Relaxed surfaces of HfZr2C3 (P-3m1)

Miller indices refer to the conventional cell with roughly a = 3.3 Å, c = 8.1 Å. A slab's termination, or an adsorbate's site, needn't be the most stable one. Unless it was free, the lattice is the bulk crystal's, which may come from another functional.

A (11-22) slab (15 C, 5 Hf and 10 Zr atoms), relaxed in RPBE:
30
Lattice="5.774 0 0 0 8.8203 0 0 0 22.2075" pbc="T T F"
Zr 1.716 2.514 7.641
C 4.556 6.996 7.702
C 0.017 3.604 8.096
Hf 2.824 8.084 8.183
C 1.022 0.709 8.524
Zr 3.962 5.112 8.563
C 1.973 6.379 9.106
Zr 4.832 1.908 9.169
C 2.87 3.143 9.443
Hf 5.744 7.56 9.494
Zr 0.998 4.48 10.03
C 3.838 8.812 10.068
C 4.83 5.674 10.541
Zr 1.913 1.234 10.607
C 0 2.52 11.104
Hf 2.887 6.93 11.104
Zr 3.861 3.806 11.601
C 0.944 8.187 11.666
C 1.936 5.049 12.14
Zr 4.776 0.561 12.178
Hf 0.03 6.301 12.713
C 2.904 1.897 12.765
Zr 0.942 3.133 13.039
C 3.801 7.482 13.102
Zr 1.812 8.749 13.645
C 4.752 4.332 13.683
Hf 2.95 5.776 14.025
C 5.757 1.437 14.111
C 1.218 6.865 14.505
Zr 4.058 2.527 14.566

A (11-22) slab with H added as an adsorbate (15 C, 1 H, 5 Hf and 10 Zr atoms), relaxed in RPBE with the first 16 atoms held:
31
Lattice="5.774 0 0 0 8.8203 0 0 0 22.2075" pbc="T T F"
Zr 1.716 2.514 6.391
C 4.556 6.996 6.452
C 0.017 3.604 6.846
Hf 2.824 8.084 6.933
C 1.022 0.709 7.274
Zr 3.962 5.112 7.313
Zr 4.832 1.908 7.919
C 1.973 6.379 7.856
C 2.87 3.143 8.193
Hf 5.744 7.56 8.244
Zr 0.998 4.48 8.78
C 3.838 8.812 8.818
C 4.83 5.674 9.291
Zr 1.913 1.234 9.357
C 0 2.52 9.854
Hf 2.887 6.93 9.854
Zr 3.852 3.796 10.339
C 0.954 8.179 10.435
Zr 4.782 0.566 10.919
C 1.926 5.055 10.897
Hf 5.768 6.286 11.43
C 2.911 1.881 11.518
Zr 0.933 3.141 11.778
C 3.811 7.476 11.855
C 4.769 4.329 12.442
Zr 1.814 8.777 12.385
Hf 2.925 5.769 12.758
C 0.009 1.417 12.855
Zr 4.074 2.523 13.308
C 1.242 6.846 13.444
H 0.436 7.138 14.145
